Relaxed surfaces of TiSc2N3 (P-3m1)

Miller indices refer to the conventional cell with roughly a = 3.1 Å, c = 7.6 Å. A slab's termination, or an adsorbate's site, needn't be the most stable one. Unless it was free, the lattice is the bulk crystal's, which may come from another functional.

A (01-12) slab (15 N, 10 Sc and 5 Ti atoms), relaxed in r2SCAN:
30
Lattice="3.1031 0 0 0 9.3482 0 0 0 23.7942" pbc="T T F"
Sc 1.552 1.536 7.539
N 0 3.116 7.461
Sc 1.552 4.693 7.502
N 0 6.37 7.512
N 0 9.273 7.578
Ti 1.552 7.827 7.713
N 1.552 4.669 9.649
N 1.552 1.496 9.704
Sc 0 3.081 9.708
Sc 0 6.218 9.722
N 1.552 7.853 9.656
Ti 0 0.045 9.758
N 0 0.051 11.865
Ti 1.552 1.545 11.897
N 0 3.039 11.929
Sc 1.552 4.626 11.909
N 0 6.219 11.897
Sc 1.552 7.812 11.885
Ti 0 3.045 14.036
Sc 0 0.009 14.086
N 1.552 1.594 14.09
N 1.552 4.585 14.138
Sc 0 6.22 14.072
N 1.552 7.77 14.145
Ti 1.552 4.611 16.081
N 0 3.166 16.216
Sc 1.552 1.554 16.255
N 0 6.068 16.282
Sc 1.552 7.745 16.292
N 0 9.322 16.333
